Relaxed structures from a DFT study of O in place of N at the 180° domain wall on (10-10) in wurtzite GaN

They can include metastable forms and reference structures, such as a clean host or a free molecule. Learned potentials proposed many of the starting structures, and made any amorphous part.

The defect with the wall at one place (Ga108N107O, charge +1), relaxed in r2SCAN+rVV10:
216
Lattice="10.3488 0 0 0 9.5308 0 0.0003 1.5883 24.8542" pbc="T T T"
N 2.846 2.295 0.966
Ga 4.826 2.295 0.98
N 8.021 2.295 0.966
Ga 10 2.295 0.98
N 2.846 5.472 0.966
Ga 4.826 5.472 0.98
N 8.021 5.472 0.966
Ga 10 5.472 0.979
N 2.846 8.649 0.966
Ga 4.826 8.649 0.98
N 8.021 8.649 0.966
Ga 10 8.649 0.979
Ga 2.219 0.707 1.847
Ga 7.394 0.707 1.847
Ga 2.219 3.884 1.847
Ga 7.394 3.884 1.847
Ga 2.219 7.061 1.847
Ga 7.394 7.061 1.847
N 0.279 0.707 1.862
N 5.454 0.707 1.863
N 0.279 3.884 1.862
N 5.454 3.884 1.863
N 0.279 7.061 1.862
N 5.453 7.061 1.862
N 2.857 0.707 3.691
Ga 4.804 0.707 3.702
N 8.032 0.707 3.691
Ga 9.978 0.707 3.702
N 2.857 3.884 3.691
Ga 4.804 3.884 3.702
N 8.032 3.884 3.691
Ga 9.978 3.884 3.702
N 2.857 7.061 3.691
Ga 4.804 7.061 3.702
N 8.032 7.061 3.691
Ga 9.978 7.061 3.702
N 0.27 2.295 4.611
Ga 2.217 2.295 4.596
N 5.444 2.295 4.611
Ga 7.391 2.295 4.596
N 0.27 5.473 4.611
Ga 2.217 5.473 4.597
N 5.444 5.472 4.611
Ga 7.391 5.472 4.596
N 0.27 8.649 4.611
Ga 2.217 8.649 4.597
N 5.444 8.649 4.611
Ga 7.391 8.649 4.596
N 2.866 2.295 6.439
N 8.04 2.295 6.439
N 2.866 5.473 6.44
N 8.04 5.473 6.439
N 2.866 8.649 6.44
N 8.04 8.649 6.439
Ga 4.806 2.295 6.452
Ga 9.98 2.295 6.452
Ga 4.806 5.472 6.452
Ga 9.98 5.473 6.452
Ga 4.806 8.649 6.452
Ga 9.98 8.649 6.452
N 0.259 0.707 7.336
Ga 2.239 0.707 7.319
N 5.433 0.707 7.335
Ga 7.412 0.707 7.318
N 0.259 3.884 7.336
Ga 2.239 3.884 7.319
N 5.433 3.884 7.335
Ga 7.412 3.884 7.318
N 0.258 7.061 7.338
Ga 2.238 7.061 7.321
N 5.433 7.061 7.335
Ga 7.412 7.061 7.319
Ga 0.328 0.707 9.27
N 2.306 0.707 9.269
Ga 5.502 0.706 9.27
N 7.482 0.707 9.268
Ga 0.328 3.884 9.27
N 2.306 3.884 9.269
Ga 5.502 3.884 9.27
N 7.482 3.884 9.268
Ga 0.327 7.061 9.273
N 2.305 7.061 9.271
Ga 5.501 7.061 9.271
N 7.481 7.061 9.269
Ga 2.938 2.295 10.136
Ga 8.109 2.295 10.136
Ga 2.936 5.472 10.14
Ga 8.108 5.473 10.139
Ga 2.936 8.649 10.14
Ga 8.108 8.649 10.139
N 4.877 2.295 10.165
N 10.05 2.295 10.167
N 4.876 5.472 10.165
N 10.049 5.47 10.169
N 4.876 8.649 10.165
N 10.049 8.651 10.169
Ga 0.365 2.295 11.985
N 2.306 2.296 11.993
Ga 5.53 2.295 11.991
N 7.477 2.295 11.992
Ga 0.358 5.476 11.989
N 2.301 5.471 11.997
Ga 5.53 5.474 11.992
N 7.477 5.472 11.994
Ga 0.358 8.645 11.989
Ga 5.53 8.647 11.992
N 7.477 8.649 11.994
N 2.301 8.651 11.997
Ga 2.946 3.883 12.896
N 4.893 3.884 12.913
Ga 8.108 3.884 12.892
N 10.062 3.873 12.919
Ga 2.941 7.061 12.902
N 4.89 7.061 12.911
Ga 8.112 7.061 12.901
N 10.064 7.06 12.916
Ga 2.946 10.239 12.896
N 4.893 10.238 12.913
Ga 8.108 10.238 12.892
N 10.062 10.248 12.919
Ga 0.381 3.948 14.706
N 2.3 3.877 14.749
Ga 5.528 3.889 14.739
N 7.496 3.883 14.744
Ga 0.358 7.06 14.742
N 2.304 7.06 14.746
Ga 5.53 7.061 14.74
N 7.481 7.061 14.744
Ga 0.381 10.173 14.706
N 2.3 10.244 14.749
Ga 5.528 10.233 14.74
N 7.496 10.238 14.744
Ga 2.955 2.295 15.661
N 4.902 2.295 15.661
Ga 8.032 2.295 15.661
O 10.067 2.295 15.66
Ga 2.95 5.477 15.666
N 4.896 5.471 15.66
Ga 8.111 5.479 15.667
N 10.064 5.463 15.669
Ga 2.949 8.644 15.666
Ga 8.111 8.642 15.667
N 4.896 8.65 15.66
N 10.064 8.657 15.669
N 2.3 2.295 17.485
Ga 5.528 2.295 17.505
N 7.496 2.295 17.493
Ga 0.364 5.479 17.505
N 2.308 5.472 17.494
Ga 5.529 5.474 17.5
N 7.479 5.473 17.494
Ga 0.364 8.642 17.505
N 2.308 8.649 17.494
Ga 5.529 8.647 17.5
N 7.479 8.648 17.495
Ga 0.382 2.295 17.576
Ga 2.949 3.89 18.418
N 4.895 3.882 18.411
Ga 8.111 3.892 18.421
N 10.063 3.883 18.398
Ga 2.946 7.061 18.42
N 4.893 7.06 18.411
Ga 8.114 7.061 18.42
N 10.065 7.06 18.41
Ga 2.949 10.231 18.418
N 4.895 10.239 18.411
Ga 8.111 10.229 18.421
N 10.063 10.237 18.398
N 2.3 3.883 20.241
N 7.476 3.883 20.243
N 2.301 7.06 20.244
N 7.475 7.061 20.245
N 2.3 10.238 20.241
N 7.476 10.238 20.243
Ga 0.353 3.886 20.262
Ga 5.525 3.884 20.259
Ga 0.352 7.061 20.257
Ga 5.525 7.06 20.256
Ga 0.353 10.235 20.262
Ga 5.525 10.237 20.259
Ga 2.943 2.295 21.162
N 4.888 2.295 21.163
Ga 8.116 2.295 21.163
N 10.062 2.295 21.157
Ga 2.943 5.473 21.163
N 4.888 5.472 21.162
Ga 8.114 5.473 21.163
N 10.061 5.472 21.159
Ga 2.943 8.648 21.163
N 4.888 8.649 21.162
Ga 8.114 8.648 21.163
N 10.061 8.649 21.159
Ga 0.348 2.295 23.014
N 2.288 2.295 22.989
Ga 5.522 2.295 23.015
N 7.463 2.295 22.99
Ga 0.348 5.472 23.014
N 2.288 5.472 22.99
Ga 5.521 5.472 23.015
N 7.462 5.472 22.991
Ga 0.347 8.649 23.014
N 2.288 8.649 22.99
Ga 5.521 8.649 23.015
N 7.462 8.649 22.991
Ga 2.915 3.884 23.883
N 4.894 3.884 23.887
Ga 8.089 3.884 23.883
N 10.068 3.883 23.885
Ga 2.915 7.061 23.882
N 4.893 7.06 23.887
Ga 8.088 7.061 23.883
N 10.067 7.061 23.885
Ga 2.915 10.238 23.883
N 4.894 10.238 23.887
Ga 8.088 10.237 23.883
N 10.068 10.238 23.885

The defect with the wall at one place (Ga108N107O, charge +1), relaxed in r2SCAN+rVV10:
216
Lattice="10.3488 0 0 0 9.5308 0 0.0003 1.5883 24.8542" pbc="T T T"
N 2.863 2.295 0.973
Ga 4.843 2.295 0.975
N 8.039 2.295 0.976
Ga 10.017 2.295 0.977
N 2.862 5.471 0.972
Ga 4.842 5.471 0.974
N 8.038 5.471 0.974
Ga 10.016 5.472 0.974
N 2.862 8.649 0.972
Ga 4.842 8.649 0.974
N 8.038 8.649 0.974
Ga 10.016 8.649 0.974
Ga 2.236 0.706 1.843
Ga 7.408 0.706 1.845
Ga 2.236 3.883 1.843
Ga 7.408 3.883 1.845
Ga 2.235 7.06 1.84
Ga 7.406 7.06 1.84
N 0.294 0.704 1.873
N 5.468 0.706 1.87
N 0.294 3.885 1.873
N 5.468 3.883 1.87
N 0.293 7.06 1.871
N 5.467 7.06 1.869
N 2.866 0.706 3.698
Ga 4.813 0.708 3.696
N 8.042 0.704 3.702
Ga 9.986 0.711 3.693
N 2.866 3.883 3.698
Ga 4.813 3.881 3.696
N 8.042 3.885 3.701
Ga 9.986 3.879 3.693
N 2.866 7.06 3.696
Ga 4.813 7.06 3.695
N 8.038 7.06 3.698
Ga 9.979 7.06 3.689
N 0.279 2.295 4.62
Ga 2.231 2.295 4.605
N 5.453 2.295 4.615
Ga 7.402 2.295 4.607
N 0.281 5.482 4.623
Ga 2.235 5.472 4.596
N 5.45 5.471 4.617
Ga 7.398 5.473 4.6
N 0.281 8.638 4.623
Ga 2.235 8.648 4.596
N 5.45 8.649 4.617
Ga 7.398 8.647 4.6
N 2.862 2.295 6.448
Ga 4.813 2.295 6.444
Ga 9.985 2.295 6.446
Ga 9.962 5.407 6.41
N 2.847 5.472 6.448
Ga 4.815 5.467 6.444
N 2.847 8.648 6.448
Ga 4.815 8.653 6.444
Ga 9.962 8.713 6.41
N 8.039 2.295 6.451
N 8.043 5.479 6.453
N 8.043 8.641 6.453
N 0.279 0.698 7.373
Ga 2.232 0.713 7.371
N 5.447 0.705 7.364
Ga 7.393 0.711 7.37
N 0.278 3.891 7.373
Ga 2.232 3.876 7.371
N 5.447 3.884 7.364
Ga 7.393 3.878 7.37
O 0.276 7.06 7.364
Ga 2.31 7.06 7.365
N 5.44 7.06 7.365
Ga 7.387 7.06 7.365
N 2.864 0.707 9.199
Ga 4.814 0.708 9.205
N 8.034 0.707 9.198
Ga 9.978 0.713 9.21
N 2.864 3.882 9.199
Ga 4.814 3.881 9.205
N 8.034 3.883 9.198
Ga 9.978 3.876 9.21
N 2.847 7.06 9.198
Ga 4.815 7.06 9.209
N 8.042 7.06 9.19
Ga 9.961 7.06 9.28
N 0.278 2.295 10.114
Ga 2.229 2.295 10.125
N 5.45 2.295 10.116
Ga 7.396 2.295 10.125
N 0.279 5.471 10.103
Ga 2.231 5.463 10.125
N 5.448 5.473 10.115
Ga 7.394 5.465 10.123
N 0.279 8.649 10.103
N 5.448 8.647 10.115
Ga 2.232 8.657 10.125
Ga 7.394 8.655 10.123
N 2.868 2.295 11.95
N 8.042 2.295 11.949
N 2.867 5.472 11.948
N 8.043 5.472 11.945
N 2.867 8.648 11.948
N 8.043 8.648 11.945
Ga 4.818 2.295 11.961
Ga 9.991 2.295 11.961
Ga 4.818 5.471 11.963
Ga 9.991 5.469 11.967
Ga 4.818 8.649 11.963
Ga 9.991 8.651 11.967
N 0.282 3.883 12.863
Ga 2.229 3.882 12.868
N 5.456 3.883 12.867
Ga 7.4 3.883 12.867
N 0.281 7.06 12.863
Ga 2.227 7.06 12.868
N 5.455 7.06 12.867
Ga 7.4 7.06 12.867
N 0.282 10.237 12.863
Ga 2.229 10.238 12.868
N 5.456 10.237 12.867
Ga 7.4 10.238 12.867
N 2.882 3.883 14.696
Ga 4.823 3.883 14.719
N 8.056 3.884 14.694
Ga 9.996 3.883 14.719
N 2.881 7.06 14.695
Ga 4.822 7.06 14.72
N 8.056 7.06 14.694
Ga 9.996 7.06 14.719
N 2.882 10.237 14.696
Ga 4.823 10.237 14.719
N 8.056 10.236 14.694
Ga 9.996 10.237 14.719
N 0.276 2.295 15.589
Ga 2.256 2.295 15.588
N 5.451 2.295 15.591
Ga 7.429 2.295 15.587
N 0.276 5.472 15.59
Ga 2.255 5.472 15.588
N 5.45 5.471 15.592
Ga 7.429 5.472 15.587
N 0.276 8.648 15.59
Ga 2.255 8.648 15.588
N 5.45 8.648 15.592
Ga 7.429 8.648 15.588
Ga 0.343 2.295 17.538
N 2.323 2.295 17.525
Ga 5.518 2.295 17.539
N 7.498 2.294 17.525
Ga 0.343 5.471 17.538
N 2.323 5.471 17.525
Ga 5.518 5.471 17.539
N 7.498 5.471 17.525
Ga 0.344 8.648 17.538
N 2.323 8.648 17.525
Ga 5.518 8.648 17.539
N 7.498 8.648 17.525
Ga 2.95 3.883 18.405
N 4.891 3.883 18.421
Ga 8.125 3.883 18.405
N 10.065 3.883 18.421
Ga 2.95 7.06 18.406
N 4.89 7.06 18.421
Ga 8.125 7.06 18.406
N 10.065 7.06 18.421
Ga 2.95 10.237 18.406
N 4.891 10.237 18.421
Ga 8.125 10.237 18.406
N 10.065 10.237 18.421
N 2.313 3.883 20.249
N 7.487 3.883 20.25
N 2.312 7.06 20.25
N 7.487 7.06 20.25
N 2.312 10.237 20.25
N 7.487 10.237 20.25
Ga 0.366 3.883 20.261
Ga 5.54 3.883 20.261
Ga 0.366 7.06 20.261
Ga 5.54 7.06 20.261
Ga 0.366 10.237 20.261
Ga 5.54 10.237 20.261
Ga 2.953 2.295 21.155
N 4.9 2.295 21.169
Ga 8.128 2.295 21.156
N 10.074 2.295 21.17
Ga 2.953 5.471 21.155
N 4.9 5.471 21.169
Ga 8.128 5.471 21.156
N 10.074 5.471 21.17
Ga 2.953 8.648 21.155
N 4.9 8.648 21.169
Ga 8.128 8.648 21.155
N 10.074 8.648 21.169
Ga 0.364 2.295 23.011
N 2.304 2.295 22.998
Ga 5.538 2.295 23.011
N 7.479 2.295 22.998
Ga 0.364 5.471 23.011
N 2.304 5.471 22.997
Ga 5.538 5.471 23.011
N 7.479 5.471 22.998
Ga 0.364 8.648 23.01
N 2.304 8.648 22.997
Ga 5.538 8.648 23.01
N 7.478 8.648 22.998
Ga 2.932 3.883 23.877
N 4.911 3.883 23.894
Ga 8.106 3.883 23.88
N 10.086 3.883 23.896
Ga 2.932 7.06 23.877
N 4.911 7.06 23.893
Ga 8.106 7.06 23.878
N 10.086 7.06 23.894
Ga 2.932 10.237 23.877
N 4.911 10.237 23.893
Ga 8.106 10.237 23.878
N 10.086 10.237 23.894

The defect with the wall at one place (Ga108N107O, charge +1), relaxed in r2SCAN+rVV10:
216
Lattice="10.3488 0 0 0 9.5308 0 0.0003 1.5883 24.8542" pbc="T T T"
N 2.845 2.296 0.967
Ga 4.824 2.296 0.976
N 8.019 2.296 0.967
Ga 9.999 2.296 0.976
N 2.845 5.472 0.967
Ga 4.824 5.472 0.976
N 8.019 5.472 0.967
Ga 9.999 5.473 0.976
N 2.845 8.649 0.967
Ga 4.824 8.649 0.977
N 8.019 8.649 0.967
Ga 9.999 8.649 0.977
Ga 2.217 0.707 1.843
Ga 7.392 0.707 1.843
Ga 2.217 3.884 1.843
Ga 7.391 3.884 1.843
Ga 2.217 7.061 1.844
Ga 7.392 7.061 1.843
N 0.277 0.707 1.863
N 5.451 0.707 1.863
N 0.277 3.884 1.864
N 5.451 3.884 1.863
N 0.277 7.061 1.864
N 5.451 7.061 1.863
N 2.855 0.707 3.692
Ga 4.802 0.707 3.699
N 8.03 0.707 3.691
Ga 9.976 0.707 3.699
N 2.855 3.885 3.692
Ga 4.801 3.884 3.699
N 8.03 3.884 3.691
Ga 9.976 3.885 3.699
N 2.855 7.06 3.692
Ga 4.802 7.061 3.699
N 8.03 7.061 3.691
Ga 9.976 7.061 3.699
N 0.268 2.296 4.612
Ga 2.215 2.296 4.593
N 5.442 2.296 4.611
Ga 7.388 2.296 4.592
N 0.268 5.473 4.614
Ga 2.215 5.473 4.594
N 5.442 5.473 4.612
Ga 7.388 5.473 4.593
N 0.268 8.649 4.612
Ga 2.215 8.649 4.593
N 5.442 8.649 4.611
Ga 7.389 8.649 4.591
N 2.865 2.297 6.439
Ga 4.806 2.296 6.448
N 8.039 2.296 6.438
Ga 9.978 2.296 6.448
N 2.864 5.473 6.442
Ga 4.805 5.473 6.45
N 8.039 5.473 6.439
N 2.865 8.649 6.439
Ga 4.806 8.649 6.448
N 8.039 8.65 6.438
Ga 9.978 8.65 6.448
Ga 9.978 5.473 6.45
N 0.259 0.707 7.337
Ga 2.241 0.707 7.313
N 5.431 0.707 7.335
Ga 7.41 0.707 7.312
N 0.256 3.883 7.339
Ga 2.238 3.884 7.318
N 5.432 3.884 7.336
Ga 7.411 3.884 7.314
N 0.256 7.063 7.339
Ga 2.238 7.062 7.318
N 5.432 7.061 7.336
Ga 7.411 7.061 7.314
Ga 0.339 0.708 9.264
N 2.313 0.708 9.267
Ga 5.504 0.707 9.268
N 7.485 0.707 9.264
Ga 0.329 3.889 9.268
N 2.306 3.883 9.272
Ga 5.504 3.887 9.268
N 7.486 3.884 9.267
Ga 0.329 7.057 9.268
N 2.306 7.063 9.272
Ga 5.504 7.059 9.268
N 7.486 7.061 9.267
Ga 2.945 2.295 10.135
Ga 8.108 2.296 10.131
Ga 2.939 5.473 10.142
Ga 8.11 5.473 10.141
Ga 2.944 8.651 10.135
Ga 8.108 8.65 10.131
N 4.883 2.296 10.166
N 10.052 2.286 10.174
N 4.879 5.473 10.164
N 10.053 5.473 10.171
N 4.883 8.649 10.166
N 10.053 8.66 10.174
N 2.301 2.288 11.997
Ga 5.533 2.301 11.994
N 7.497 2.296 11.991
Ga 0.386 2.36 11.961
Ga 0.363 5.473 11.997
N 2.305 5.473 11.995
Ga 5.534 5.473 11.994
N 7.482 5.473 11.992
Ga 0.386 8.586 11.961
Ga 5.532 8.645 11.994
N 7.497 8.65 11.991
N 2.301 8.657 11.997
Ga 2.95 3.889 12.912
N 4.897 3.883 12.909
Ga 8.111 3.891 12.913
N 10.066 3.876 12.918
Ga 2.95 7.057 12.912
N 4.897 7.062 12.909
Ga 8.111 7.054 12.913
N 10.066 7.069 12.918
Ga 2.956 10.238 12.907
N 4.904 10.238 12.91
Ga 8.034 10.238 12.907
O 10.071 10.238 12.909
N 2.312 3.884 14.742
Ga 5.533 3.886 14.749
N 7.483 3.885 14.743
N 2.312 7.061 14.743
Ga 5.533 7.059 14.749
N 7.483 7.06 14.743
N 2.303 10.238 14.733
N 7.499 10.238 14.741
Ga 0.368 3.891 14.755
Ga 0.368 7.054 14.755
Ga 0.386 10.238 14.827
Ga 5.532 10.238 14.753
N 10.066 2.296 15.647
N 10.066 8.649 15.647
Ga 2.952 2.302 15.667
N 4.898 2.294 15.659
Ga 8.114 2.304 15.67
Ga 2.949 5.473 15.669
N 4.896 5.473 15.66
Ga 8.117 5.473 15.669
N 10.068 5.473 15.659
Ga 2.952 8.644 15.668
Ga 8.114 8.641 15.67
N 4.898 8.651 15.659
Ga 0.357 2.298 17.51
N 2.304 2.294 17.489
Ga 5.529 2.296 17.506
N 7.479 2.295 17.492
Ga 0.356 5.472 17.504
N 2.304 5.472 17.493
Ga 5.529 5.472 17.503
N 7.478 5.472 17.494
Ga 0.357 8.646 17.51
Ga 5.529 8.649 17.505
N 7.479 8.65 17.492
N 2.303 8.65 17.489
Ga 2.942 3.884 18.417
N 4.889 3.884 18.41
Ga 8.113 3.885 18.419
N 10.063 3.884 18.407
Ga 2.942 7.06 18.417
N 4.889 7.061 18.41
Ga 8.113 7.06 18.419
N 10.063 7.061 18.407
Ga 2.942 10.238 18.417
N 4.89 10.238 18.411
Ga 8.114 10.238 18.418
N 10.064 10.238 18.406
N 2.298 3.883 20.243
N 7.472 3.883 20.244
N 2.298 7.061 20.243
N 7.472 7.061 20.245
N 2.298 10.238 20.243
N 7.473 10.238 20.244
Ga 0.348 3.884 20.255
Ga 5.522 3.884 20.255
Ga 0.348 7.061 20.255
Ga 5.522 7.061 20.255
Ga 0.349 10.238 20.255
Ga 5.522 10.238 20.256
Ga 2.939 2.295 21.16
N 4.885 2.295 21.163
Ga 8.113 2.295 21.16
N 10.059 2.295 21.161
Ga 2.939 5.472 21.159
N 4.885 5.472 21.162
Ga 8.113 5.472 21.16
N 10.059 5.472 21.16
Ga 2.939 8.649 21.16
N 4.885 8.649 21.163
Ga 8.113 8.649 21.16
N 10.059 8.649 21.161
Ga 0.345 2.295 23.011
N 2.285 2.295 22.991
Ga 5.519 2.295 23.012
N 7.46 2.295 22.991
Ga 0.345 5.472 23.011
N 2.285 5.472 22.99
Ga 5.519 5.472 23.011
N 7.46 5.472 22.991
Ga 0.345 8.649 23.011
N 2.285 8.649 22.991
Ga 5.519 8.649 23.012
N 7.46 8.649 22.991
Ga 2.913 3.884 23.88
N 4.891 3.884 23.887
Ga 8.087 3.884 23.88
N 10.066 3.884 23.887
Ga 2.913 7.061 23.879
N 4.891 7.061 23.887
Ga 8.087 7.061 23.88
N 10.066 7.061 23.887
Ga 2.913 10.238 23.88
N 4.892 10.238 23.888
Ga 8.087 10.237 23.88
N 10.066 10.238 23.887

The defect with the wall at one place (Ga108N107O, charge +1), relaxed in r2SCAN+rVV10:
216
Lattice="10.3488 0 0 0 9.5308 0 0.0003 1.5883 24.8542" pbc="T T T"
N 2.85 2.296 0.967
Ga 4.829 2.296 0.976
N 8.024 2.296 0.967
Ga 10.004 2.296 0.976
N 2.849 5.473 0.967
Ga 4.829 5.473 0.976
N 8.024 5.473 0.967
Ga 10.003 5.473 0.975
N 2.85 8.649 0.968
Ga 4.829 8.649 0.976
N 8.024 8.649 0.967
Ga 10.004 8.649 0.976
Ga 2.223 0.707 1.845
Ga 7.397 0.707 1.844
Ga 2.223 3.884 1.845
Ga 7.397 3.884 1.844
Ga 2.223 7.061 1.845
Ga 7.397 7.061 1.844
N 0.283 0.707 1.863
N 5.457 0.707 1.862
N 0.283 3.884 1.863
N 5.457 3.884 1.862
N 0.283 7.061 1.863
N 5.457 7.061 1.862
N 2.861 0.707 3.692
Ga 4.807 0.707 3.696
N 8.036 0.707 3.691
Ga 9.981 0.707 3.696
N 2.861 3.884 3.692
Ga 4.807 3.884 3.696
N 8.036 3.884 3.691
Ga 9.981 3.884 3.697
N 2.861 7.061 3.692
Ga 4.807 7.061 3.696
N 8.036 7.061 3.691
Ga 9.981 7.061 3.697
N 0.275 2.296 4.611
Ga 2.225 2.296 4.6
N 5.449 2.296 4.61
Ga 7.399 2.296 4.598
N 0.275 5.473 4.612
Ga 2.225 5.473 4.601
N 5.449 5.473 4.61
Ga 7.399 5.473 4.599
N 0.275 8.649 4.611
Ga 2.225 8.649 4.6
N 5.449 8.649 4.61
Ga 7.399 8.649 4.598
N 2.862 2.296 6.444
Ga 4.812 2.296 6.44
N 8.037 2.296 6.442
Ga 9.986 2.296 6.44
N 2.861 5.473 6.446
Ga 4.811 5.473 6.441
N 8.037 5.473 6.443
Ga 9.986 5.473 6.442
N 2.862 8.649 6.444
Ga 4.812 8.649 6.44
N 8.037 8.649 6.442
Ga 9.986 8.649 6.44
Ga 2.222 0.707 7.342
Ga 7.392 0.707 7.337
Ga 2.22 3.884 7.346
Ga 7.392 3.885 7.342
Ga 2.22 7.061 7.346
Ga 7.392 7.06 7.342
N 0.275 0.707 7.364
N 5.447 0.707 7.362
N 0.274 3.883 7.366
N 5.447 3.884 7.362
N 0.274 7.062 7.366
N 5.447 7.061 7.362
N 2.874 0.707 9.191
Ga 4.817 0.707 9.197
N 8.043 0.707 9.184
Ga 9.978 0.707 9.188
N 2.869 3.882 9.195
Ga 4.812 3.885 9.197
N 8.044 3.886 9.189
Ga 9.981 3.889 9.196
N 2.869 7.063 9.195
Ga 4.812 7.06 9.197
N 8.044 7.06 9.189
Ga 9.981 7.056 9.196
N 0.257 2.288 10.091
Ga 2.248 2.292 10.065
N 5.441 2.296 10.087
Ga 7.417 2.296 10.057
N 0.261 5.473 10.093
Ga 2.244 5.473 10.073
N 5.435 5.473 10.085
Ga 7.413 5.472 10.068
N 5.441 8.649 10.087
Ga 7.417 8.649 10.057
N 0.257 8.656 10.091
Ga 2.248 8.653 10.066
N 2.295 2.289 12.027
Ga 5.507 2.3 12.018
N 7.513 2.295 12.011
Ga 0.346 2.358 11.999
Ga 0.331 5.473 12.027
N 2.307 5.473 12.023
Ga 5.502 5.473 12.021
N 7.484 5.473 12.017
Ga 0.346 8.588 11.999
Ga 5.507 8.645 12.018
N 2.294 8.656 12.027
N 7.512 8.65 12.011
Ga 2.942 3.887 12.904
N 4.881 3.881 12.911
Ga 8.102 3.892 12.906
N 10.046 3.879 12.928
Ga 2.941 7.058 12.904
N 4.881 7.064 12.911
Ga 8.102 7.053 12.906
N 10.046 7.066 12.928
Ga 2.948 10.238 12.899
N 4.889 10.238 12.91
Ga 8.032 10.238 12.9
O 10.057 10.238 12.913
N 2.306 3.884 14.743
N 7.475 3.884 14.743
N 2.305 7.061 14.743
N 7.475 7.061 14.743
N 2.301 10.238 14.735
N 7.493 10.238 14.739
Ga 0.365 3.892 14.764
Ga 5.529 3.886 14.755
Ga 0.365 7.053 14.764
Ga 5.529 7.059 14.755
Ga 0.388 10.238 14.84
Ga 5.529 10.238 14.757
N 10.06 2.296 15.649
N 10.06 8.649 15.649
Ga 2.946 2.302 15.666
N 4.893 2.293 15.659
Ga 8.107 2.304 15.668
Ga 2.942 5.473 15.667
N 4.889 5.472 15.659
Ga 8.109 5.472 15.667
N 10.061 5.472 15.662
Ga 2.946 8.643 15.666
Ga 8.106 8.641 15.668
N 4.892 8.652 15.659
Ga 0.353 2.299 17.513
N 2.3 2.295 17.49
Ga 5.526 2.296 17.506
N 7.476 2.295 17.492
Ga 0.353 5.472 17.506
N 2.3 5.472 17.494
Ga 5.525 5.472 17.504
N 7.474 5.472 17.494
Ga 0.353 8.646 17.513
Ga 5.525 8.649 17.506
N 2.3 8.65 17.49
N 7.476 8.65 17.492
Ga 2.938 3.885 18.417
N 4.886 3.884 18.41
Ga 8.109 3.885 18.418
N 10.059 3.884 18.409
Ga 2.938 7.06 18.417
N 4.886 7.061 18.41
Ga 8.109 7.06 18.418
N 10.059 7.061 18.409
Ga 2.939 10.238 18.417
N 4.887 10.238 18.411
Ga 8.111 10.238 18.418
N 10.061 10.238 18.407
N 2.297 3.883 20.244
N 7.471 3.884 20.245
N 2.297 7.061 20.244
N 7.471 7.061 20.245
N 2.297 10.238 20.243
N 7.472 10.238 20.244
Ga 0.347 3.884 20.256
Ga 5.521 3.884 20.255
Ga 0.347 7.061 20.256
Ga 5.521 7.061 20.255
Ga 0.348 10.238 20.256
Ga 5.521 10.238 20.256
Ga 2.94 2.296 21.16
N 4.885 2.296 21.163
Ga 8.113 2.296 21.16
N 10.059 2.295 21.161
Ga 2.939 5.472 21.159
N 4.885 5.472 21.162
Ga 8.113 5.472 21.16
N 10.059 5.472 21.161
Ga 2.939 8.649 21.16
N 4.885 8.649 21.162
Ga 8.113 8.649 21.16
N 10.059 8.65 21.161
Ga 0.347 2.295 23.011
N 2.288 2.295 22.991
Ga 5.521 2.296 23.011
N 7.462 2.295 22.992
Ga 0.347 5.472 23.01
N 2.287 5.472 22.991
Ga 5.521 5.472 23.011
N 7.462 5.472 22.991
Ga 0.347 8.649 23.011
N 2.288 8.649 22.991
Ga 5.521 8.649 23.011
N 7.462 8.649 22.992
Ga 2.915 3.884 23.88
N 4.894 3.884 23.887
Ga 8.09 3.884 23.88
N 10.069 3.884 23.886
Ga 2.915 7.061 23.88
N 4.894 7.061 23.887
Ga 8.089 7.061 23.88
N 10.069 7.061 23.886
Ga 2.915 10.238 23.88
N 4.894 10.238 23.887
Ga 8.09 10.238 23.88
N 10.069 10.238 23.887
